Relaxed structures from a DFT study of interstitial La at the Frank partial of interstitial type in Si (Fd-3m)

They can include metastable forms and reference structures, such as a clean host or a free molecule. Learned potentials proposed many of the starting structures, and made any amorphous part.

The defect in the dipole's cell (LaSi624, charge +1), relaxed in r2SCAN:
625
Lattice="20.0514 -20.3168 -0.0005 20.2121 20.3168 -0.0013 0 0 15.3992" pbc="T T T"
Si 25.351 -12.411 0.016
Si 18.642 -9.762 0.018
Si 14.113 -9.164 0.007
Si 20.889 -9.016 0.037
Si 14.131 -6.772 0.044
Si 25.552 6.802 0.046
Si 18.797 9.019 0.033
Si 25.574 9.191 0.005
Si 21.044 9.772 0.016
Si 14.341 12.398 0.007
Si 25.357 -10.073 0.053
Si 27.643 -9.555 0.094
Si 27.635 -7.181 0.103
Si 20.91 -6.664 0.075
Si 29.94 -6.741 0.06
Si 23.188 -5.98 0.093
Si 16.365 -5.9 0.068
Si 29.898 -4.419 0.086
Si 23.21 -3.597 0.128
Si 16.376 -3.521 0.118
Si 11.797 -2.813 0.121
Si 18.652 -2.739 0.128
Si 21.03 2.752 0.128
Si 27.868 2.888 0.103
Si 23.306 3.539 0.121
Si 16.449 3.602 0.138
Si 23.322 5.919 0.068
Si 16.493 5.978 0.095
Si 9.777 6.555 0.128
Si 18.77 6.668 0.076
Si 12.044 7.127 0.113
Si 12.044 9.504 0.088
Si 14.323 10.052 0.05
Si 25.485 -2.884 0.153
Si 18.703 -0.366 0.19
Si 20.976 0.38 0.19
Si 14.164 2.889 0.165
Si 9.759 4.16 0.175
Si 25.509 -0.45 0.276
Si 14.175 0.469 0.278
Si 11.915 -0.298 0.425
Si 27.738 0.421 0.437
Si 8.306 -1.34 1.473
Si 31.381 1.341 1.539
La 30.805 -2.058 1.62
Si 6.019 -1.137 1.597
Si 33.669 1.163 1.612
Si 33.782 -1.094 1.656
Si 5.959 1.124 1.656
Si 3.85 1.955 1.74
Si 37.823 1.98 1.733
Si 22.097 18.349 1.731
Si 19.951 19.16 1.748
Si 19.757 -19.147 1.75
Si 17.56 -15.997 1.84
Si 6.387 -4.767 1.841
Si 35.635 -4.253 1.843
Si 8.505 -3.635 1.841
Si 35.876 -1.955 1.755
Si 33.3 4.782 1.847
Si 19.941 15.214 1.847
Si 22.134 16.009 1.833
Si 24.12 -16.063 1.87
Si 19.753 -15.211 1.856
Si 26.441 -13.257 1.943
Si 13.075 -13.206 1.875
Si 19.743 -12.884 1.899
Si 15.26 -12.232 1.893
Si 21.975 -12.166 1.919
Si 15.269 -9.874 1.929
Si 10.806 -9.571 1.895
Si 17.497 -9.02 1.948
Si 10.854 -7.193 1.89
Si 33.336 -4.72 1.858
Si 31.174 3.656 1.865
Si 6.364 4.735 1.898
Si 28.835 7.22 1.895
Si 22.191 9.035 1.945
Si 28.883 9.598 1.894
Si 24.417 9.897 1.926
Si 17.708 12.151 1.911
Si 24.429 12.252 1.886
Si 19.941 12.883 1.892
Si 26.612 13.226 1.867
Si 13.25 13.26 1.931
Si 28.738 -10.451 2.027
Si 21.983 -9.838 1.96
Si 24.253 -9.234 1.982
Si 31.011 -7.536 2.03
Si 24.253 -6.885 2.012
Si 17.514 -6.658 1.988
Si 26.521 -6.296 2.039
Si 12.975 -6.031 1.972
Si 19.775 -5.883 2.006
Si 12.964 -3.595 2.036
Si 19.803 -3.519 2.049
Si 15.224 -2.738 2.05
Si 19.878 3.53 2.049
Si 26.717 3.637 2.046
Si 19.912 5.894 2.005
Si 26.708 6.068 1.977
Si 13.11 6.197 2.042
Si 22.172 6.673 1.989
Si 15.387 6.823 2.017
Si 8.694 7.488 2.039
Si 15.41 9.187 1.977
Si 17.685 9.816 1.955
Si 10.961 10.41 2.023
Si 26.382 -3.922 2.096
Si 28.629 -3.529 2.109
Si 22.087 -2.784 2.066
Si 22.117 -0.407 2.121
Si 17.566 0.421 2.123
Si 17.592 2.797 2.066
Si 24.462 2.761 2.054
Si 10.793 3.153 2.135
Si 13.072 3.793 2.08
Si 15.302 -0.343 2.176
Si 24.38 0.365 2.176
Si 10.88 0.716 2.424
Si 28.627 -0.499 2.524
Si 8.832 -0.07 3.335
Si 5.042 -1.927 3.544
Si 30.787 0.25 3.527
Si 2.889 -1.158 3.646
Si 7.159 1.594 3.575
Si 34.673 1.945 3.554
Si 20.768 -18.342 3.68
Si 32.619 -1.453 3.708
Si 36.869 -1.135 3.673
Si 2.853 1.154 3.663
Si 36.826 1.177 3.651
Si 18.949 18.353 3.681
Si 20.834 -16.001 3.777
Si 23.051 -15.265 3.798
Si 16.468 -15.226 3.772
Si 23.077 -12.952 3.842
Si 16.429 -12.904 3.814
Si 18.642 -12.1 3.829
Si 11.953 -10.226 3.822
Si 9.706 -6.54 3.804
Si 5.184 -4.216 3.756
Si 9.728 -4.15 3.788
Si 32.235 -3.826 3.796
Si 7.447 3.878 3.819
Si 29.96 4.19 3.819
Si 34.51 4.236 3.761
Si 29.984 6.578 3.815
Si 32.122 7.729 3.805
Si 27.737 10.254 3.82
Si 21.051 12.112 3.821
Si 27.784 12.617 3.796
Si 23.262 12.923 3.807
Si 16.617 12.954 3.831
Si 23.228 15.243 3.763
Si 16.643 15.268 3.78
Si 18.86 16.011 3.765
Si 25.358 -12.4 3.87
Si 25.367 -10.058 3.907
Si 18.643 -9.759 3.87
Si 14.114 -9.162 3.857
Si 20.891 -9.014 3.89
Si 14.131 -6.771 3.894
Si 20.914 -6.661 3.928
Si 23.193 -5.976 3.945
Si 16.365 -5.9 3.917
Si 23.321 5.919 3.919
Si 16.493 5.978 3.945
Si 18.771 6.668 3.926
Si 25.551 6.804 3.899
Si 18.797 9.019 3.884
Si 25.574 9.192 3.854
Si 12.042 9.505 3.948
Si 21.044 9.772 3.866
Si 14.321 10.053 3.898
Si 14.338 12.399 3.856
Si 27.655 -9.53 3.95
Si 27.649 -7.147 3.966
Si 29.932 -6.604 3.974
Si 29.887 -4.222 4.006
Si 23.213 -3.591 3.999
Si 16.377 -3.52 3.967
Si 25.489 -2.868 4.048
Si 11.798 -2.813 3.97
Si 18.653 -2.738 3.978
Si 18.706 -0.366 4.04
Si 20.98 0.38 4.041
Si 21.03 2.752 3.978
Si 14.165 2.889 4.015
Si 27.853 2.925 4.029
Si 23.306 3.539 3.972
Si 16.449 3.602 3.988
Si 9.759 4.159 4.025
Si 9.777 6.555 3.979
Si 12.043 7.128 3.965
Si 25.498 -0.427 4.139
Si 14.174 0.469 4.129
Si 11.914 -0.298 4.275
Si 27.718 0.479 4.376
Si 8.308 -1.34 5.322
Si 6.021 -1.137 5.445
Si 31.488 1.457 5.424
Si 5.96 1.124 5.504
Si 33.754 1.192 5.497
Si 19.76 -19.145 5.601
Si 35.894 -1.955 5.6
Si 33.811 -1.07 5.625
Si 3.851 1.955 5.588
Si 37.828 1.987 5.589
Si 22.1 18.35 5.582
Si 19.956 19.161 5.601
Si 24.121 -16.062 5.72
Si 17.565 -15.989 5.691
Si 19.76 -15.2 5.706
Si 13.089 -13.183 5.726
Si 19.755 -12.87 5.749
Si 15.271 -12.218 5.744
Si 10.806 -9.569 5.746
Si 10.854 -7.192 5.74
Si 6.389 -4.767 5.689
Si 33.314 -4.722 5.724
Si 35.618 -4.249 5.699
Si 8.506 -3.635 5.69
Si 31.202 3.733 5.728
Si 6.365 4.736 5.748
Si 33.328 4.815 5.702
Si 28.882 9.603 5.747
Si 24.43 12.251 5.735
Si 19.94 12.883 5.741
Si 26.613 13.225 5.716
Si 19.937 15.214 5.695
Si 22.131 16.01 5.68
Si 26.443 -13.257 5.794
Si 21.99 -12.144 5.769
Si 15.273 -9.865 5.779
Si 22.008 -9.809 5.81
Si 24.284 -9.184 5.833
Si 17.5 -9.015 5.799
Si 17.515 -6.655 5.839
Si 12.975 -6.031 5.822
Si 26.695 6.094 5.845
Si 22.172 6.673 5.84
Si 28.831 7.228 5.75
Si 22.193 9.034 5.794
Si 15.409 9.188 5.825
Si 17.684 9.817 5.804
Si 24.418 9.896 5.777
Si 17.707 12.152 5.76
Si 13.244 13.259 5.774
Si 28.739 -10.449 5.877
Si 31.002 -7.523 5.886
Si 24.303 -6.819 5.866
Si 26.584 -6.199 5.891
Si 19.775 -5.882 5.858
Si 26.609 -3.789 5.939
Si 12.965 -3.595 5.886
Si 19.797 -3.518 5.903
Si 22.078 -2.785 5.927
Si 15.225 -2.739 5.9
Si 17.593 2.796 5.916
Si 24.451 2.764 5.912
Si 19.879 3.529 5.9
Si 26.689 3.678 5.929
Si 13.071 3.793 5.93
Si 19.913 5.893 5.855
Si 13.109 6.198 5.893
Si 15.386 6.824 5.865
Si 8.695 7.49 5.889
Si 10.958 10.42 5.877
Si 28.879 -3.124 5.956
Si 22.107 -0.408 5.981
Si 15.303 -0.345 6.025
Si 17.568 0.42 5.974
Si 24.365 0.363 6.04
Si 10.792 3.152 5.984
Si 28.826 -0.664 6.26
Si 10.879 0.716 6.274
Si 8.829 -0.071 7.186
Si 30.864 0.123 7.205
Si 5.049 -1.927 7.392
Si 7.157 1.593 7.425
Si 34.713 1.974 7.439
Si 20.772 -18.339 7.53
Si 32.511 -1.57 7.453
Si 2.897 -1.157 7.494
Si 36.876 -1.138 7.526
Si 2.856 1.155 7.513
Si 36.85 1.176 7.516
Si 18.955 18.352 7.533
Si 20.837 -15.997 7.626
Si 23.053 -15.261 7.647
Si 16.48 -15.213 7.625
Si 5.186 -4.216 7.604
Si 9.727 -4.15 7.638
Si 32.233 -3.863 7.645
Si 34.524 4.258 7.621
Si 27.783 12.619 7.648
Si 23.23 15.244 7.608
Si 16.642 15.269 7.629
Si 18.861 16.011 7.613
Si 16.438 -12.894 7.665
Si 23.081 -12.948 7.691
Si 25.36 -12.393 7.718
Si 18.65 -12.092 7.679
Si 11.952 -10.225 7.673
Si 18.65 -9.753 7.72
Si 14.114 -9.161 7.707
Si 20.898 -9.007 7.739
Si 14.13 -6.771 7.745
Si 9.705 -6.539 7.655
Si 7.447 3.878 7.669
Si 29.954 4.195 7.666
Si 29.978 6.58 7.668
Si 32.12 7.73 7.653
Si 18.798 9.018 7.731
Si 25.57 9.202 7.713
Si 21.044 9.771 7.714
Si 14.32 10.055 7.745
Si 27.735 10.257 7.673
Si 21.053 12.111 7.669
Si 14.336 12.402 7.701
Si 23.262 12.925 7.654
Si 16.616 12.955 7.68
Si 25.373 -10.05 7.755
Si 27.657 -9.521 7.796
Si 27.651 -7.137 7.811
Si 20.92 -6.657 7.777
Si 29.914 -6.553 7.809
Si 23.199 -5.969 7.796
Si 16.365 -5.899 7.768
Si 29.92 -4.147 7.848
Si 23.234 -3.592 7.841
Si 16.375 -3.52 7.82
Si 11.797 -2.814 7.82
Si 18.65 -2.738 7.832
Si 21.026 2.752 7.833
Si 27.885 2.848 7.83
Si 23.301 3.539 7.829
Si 16.448 3.6 7.836
Si 23.319 5.92 7.773
Si 16.494 5.976 7.792
Si 9.777 6.555 7.828
Si 18.771 6.667 7.774
Si 25.545 6.817 7.763
Si 12.043 7.13 7.815
Si 12.04 9.509 7.795
Si 25.52 -2.88 7.873
Si 18.702 -0.366 7.895
Si 20.975 0.38 7.899
Si 14.165 2.885 7.862
Si 9.759 4.159 7.875
Si 25.514 -0.457 7.981
Si 14.174 0.466 7.976
Si 11.914 -0.299 8.124
Si 27.776 0.317 8.129
Si 8.305 -1.34 9.173
Si 31.404 1.374 9.19
Si 6.018 -1.137 9.298
Si 33.751 -1.1 9.346
Si 33.69 1.162 9.306
Si 35.855 -1.948 9.436
Si 5.958 1.124 9.355
Si 3.85 1.956 9.44
Si 37.848 1.989 9.445
Si 22.113 18.348 9.429
Si 19.973 19.162 9.445
Si 19.776 -19.145 9.456
Si 17.573 -15.987 9.541
Si 6.387 -4.765 9.54
Si 8.505 -3.635 9.54
Si 33.309 4.8 9.549
Si 19.946 15.211 9.537
Si 22.138 16.008 9.527
Si 24.121 -16.061 9.569
Si 19.766 -15.198 9.557
Si 26.443 -13.254 9.642
Si 13.08 -13.193 9.575
Si 19.759 -12.868 9.6
Si 15.266 -12.225 9.593
Si 21.993 -12.142 9.619
Si 15.272 -9.869 9.629
Si 10.805 -9.569 9.597
Si 17.501 -9.016 9.648
Si 10.853 -7.192 9.59
Si 33.331 -4.736 9.561
Si 35.627 -4.247 9.551
Si 31.191 3.669 9.556
Si 6.365 4.737 9.597
Si 28.83 7.227 9.601
Si 22.19 9.036 9.645
Si 28.882 9.603 9.598
Si 24.412 9.908 9.629
Si 17.711 12.148 9.604
Si 24.426 12.259 9.587
Si 19.943 12.881 9.589
Si 26.612 13.227 9.568
Si 13.249 13.254 9.625
Si 28.739 -10.445 9.723
Si 22.011 -9.807 9.66
Si 24.286 -9.182 9.682
Si 30.998 -7.496 9.716
Si 24.305 -6.818 9.717
Si 17.516 -6.655 9.688
Si 26.585 -6.2 9.74
Si 12.974 -6.031 9.673
Si 19.778 -5.881 9.706
Si 12.962 -3.595 9.736
Si 19.806 -3.518 9.75
Si 26.722 3.619 9.749
Si 19.909 5.895 9.705
Si 26.71 6.061 9.679
Si 13.112 6.187 9.735
Si 22.168 6.675 9.69
Si 15.387 6.82 9.712
Si 8.695 7.492 9.737
Si 15.412 9.183 9.669
Si 17.686 9.813 9.651
Si 10.954 10.437 9.716
Si 26.618 -3.792 9.784
Si 28.897 -3.145 9.829
Si 22.094 -2.786 9.769
Si 15.22 -2.738 9.75
Si 22.123 -0.409 9.827
Si 17.562 0.421 9.825
Si 17.589 2.798 9.767
Si 24.463 2.754 9.757
Si 10.792 3.15 9.833
Si 19.874 3.531 9.751
Si 13.072 3.786 9.777
Si 15.299 -0.344 9.877
Si 24.392 0.356 9.883
Si 28.804 -0.701 10.138
Si 10.88 0.714 10.123
Si 8.831 -0.071 11.036
Si 30.86 0.085 11.031
Si 5.044 -1.927 11.247
Si 32.523 -1.591 11.229
Si 34.679 1.96 11.24
Si 36.885 -1.139 11.343
Si 36.827 1.175 11.347
Si 7.158 1.592 11.274
Si 20.774 -18.341 11.388
Si 2.891 -1.158 11.35
Si 2.857 1.153 11.368
Si 18.963 18.35 11.366
Si 20.837 -15.999 11.478
Si 23.053 -15.263 11.498
Si 16.476 -15.22 11.471
Si 16.433 -12.9 11.512
Si 23.079 -12.95 11.541
Si 18.646 -12.096 11.528
Si 11.951 -10.227 11.522
Si 9.705 -6.539 11.505
Si 5.184 -4.215 11.456
Si 9.726 -4.15 11.489
Si 32.245 -3.878 11.479
Si 7.446 3.876 11.517
Si 29.959 4.177 11.5
Si 34.519 4.246 11.457
Si 29.983 6.568 11.512
Si 32.119 7.726 11.502
Si 27.735 10.257 11.523
Si 21.051 12.113 11.521
Si 14.346 12.383 11.541
Si 27.782 12.619 11.498
Si 16.623 12.949 11.524
Si 23.261 12.927 11.508
Si 23.228 15.246 11.462
Si 16.668 15.262 11.463
Si 18.878 16.009 11.457
Si 25.359 -12.396 11.568
Si 25.372 -10.053 11.604
Si 18.648 -9.756 11.569
Si 27.657 -9.527 11.646
Si 14.113 -9.163 11.556
Si 20.896 -9.01 11.588
Si 14.13 -6.772 11.594
Si 20.918 -6.659 11.627
Si 23.197 -5.972 11.645
Si 16.364 -5.9 11.616
Si 23.32 5.918 11.617
Si 16.492 5.979 11.644
Si 18.769 6.669 11.626
Si 25.548 6.809 11.591
Si 18.797 9.019 11.582
Si 25.571 9.197 11.551
Si 12.046 9.489 11.62
Si 21.043 9.773 11.566
Si 14.325 10.041 11.591
Si 27.651 -7.144 11.658
Si 29.917 -6.57 11.659
Si 29.936 -4.167 11.719
Si 23.236 -3.596 11.69
Si 16.374 -3.521 11.666
Si 25.524 -2.887 11.721
Si 11.796 -2.813 11.671
Si 18.649 -2.739 11.675
Si 18.703 -0.367 11.739
Si 20.977 0.38 11.74
Si 21.028 2.752 11.677
Si 27.889 2.837 11.687
Si 14.163 2.888 11.714
Si 23.305 3.537 11.67
Si 16.447 3.603 11.688
Si 9.758 4.157 11.723
Si 9.777 6.551 11.675
Si 12.045 7.116 11.651
Si 25.517 -0.464 11.841
Si 14.172 0.468 11.829
Si 11.913 -0.298 11.975
Si 27.779 0.307 12.005
Si 8.308 -1.34 13.024
Si 31.408 1.379 12.992
Si 6.021 -1.137 13.149
Si 33.825 -1.096 13.066
Si 33.695 1.165 13.136
Si 5.963 1.124 13.207
Si 19.752 -19.147 13.303
Si 35.908 -1.96 13.267
Si 3.855 1.953 13.291
Si 37.818 1.982 13.289
Si 22.095 18.351 13.284
Si 19.948 19.16 13.298
Si 24.12 -16.065 13.419
Si 17.563 -15.993 13.391
Si 19.758 -15.204 13.406
Si 13.079 -13.2 13.422
Si 19.752 -12.873 13.449
Si 15.263 -12.229 13.441
Si 10.805 -9.571 13.446
Si 10.853 -7.193 13.44
Si 6.386 -4.766 13.391
Si 33.386 -4.767 13.355
Si 35.667 -4.258 13.386
Si 8.504 -3.635 13.391
Si 31.191 3.671 13.401
Si 6.364 4.732 13.446
Si 33.313 4.791 13.392
Si 28.833 7.219 13.445
Si 28.883 9.598 13.446
Si 24.429 12.252 13.436
Si 19.941 12.883 13.441
Si 26.612 13.227 13.418
Si 19.944 15.214 13.393
Si 22.136 16.011 13.381
Si 26.44 -13.262 13.49
Si 21.987 -12.148 13.469
Si 15.269 -9.872 13.477
Si 22.005 -9.813 13.509
Si 24.281 -9.191 13.531
Si 17.497 -9.019 13.496
Si 31.02 -7.579 13.521
Si 17.512 -6.658 13.537
Si 12.975 -6.032 13.522
Si 26.702 6.076 13.515
Si 22.171 6.673 13.538
Si 22.191 9.035 13.494
Si 15.41 9.187 13.525
Si 17.685 9.815 13.503
Si 24.417 9.896 13.475
Si 10.967 10.38 13.544
Si 17.709 12.15 13.457
Si 13.262 13.225 13.464
Si 28.739 -10.459 13.569
Si 24.299 -6.827 13.566
Si 26.581 -6.215 13.588
Si 19.772 -5.884 13.553
Si 26.607 -3.805 13.64
Si 12.964 -3.596 13.586
Si 19.796 -3.52 13.594
Si 22.078 -2.788 13.608
Si 15.223 -2.739 13.6
Si 17.591 2.797 13.615
Si 24.458 2.756 13.602
Si 19.878 3.531 13.599
Si 26.706 3.651 13.578
Si 13.071 3.793 13.629
Si 19.911 5.894 13.554
Si 13.109 6.197 13.588
Si 15.386 6.824 13.566
Si 8.693 7.482 13.585
Si 28.893 -3.178 13.697
Si 22.112 -0.41 13.672
Si 15.302 -0.344 13.725
Si 17.566 0.421 13.672
Si 24.377 0.355 13.727
Si 10.792 3.152 13.684
Si 28.829 -0.699 14.036
Si 10.88 0.716 13.974
Si 30.933 0.107 14.849
Si 8.832 -0.071 14.886
Si 32.713 -1.605 14.982
Si 5.043 -1.927 15.094
Si 7.161 1.593 15.126
Si 34.65 1.943 15.099
Si 20.767 -18.345 15.229
Si 32.265 -3.975 15.249
Si 2.889 -1.158 15.197
Si 36.848 -1.139 15.215
Si 2.853 1.154 15.214
Si 36.807 1.173 15.202
Si 18.936 18.354 15.229
Si 20.831 -16.005 15.326
Si 23.047 -15.27 15.346
Si 16.466 -15.229 15.321
Si 5.183 -4.215 15.306
Si 9.727 -4.15 15.339
Si 29.961 4.173 15.349
Si 34.507 4.233 15.31
Si 27.783 12.617 15.347
Si 23.227 15.244 15.313
Si 16.662 15.264 15.327
Si 18.872 16.012 15.314
Si 23.071 -12.959 15.39
Si 16.426 -12.907 15.362
Si 18.639 -12.103 15.378
Si 11.953 -10.229 15.371
Si 9.705 -6.539 15.355
Si 7.447 3.878 15.369
Si 29.986 6.564 15.361
Si 32.12 7.723 15.351
Si 27.736 10.254 15.37
Si 21.051 12.112 15.371
Si 23.262 12.923 15.356
Si 16.62 12.951 15.379
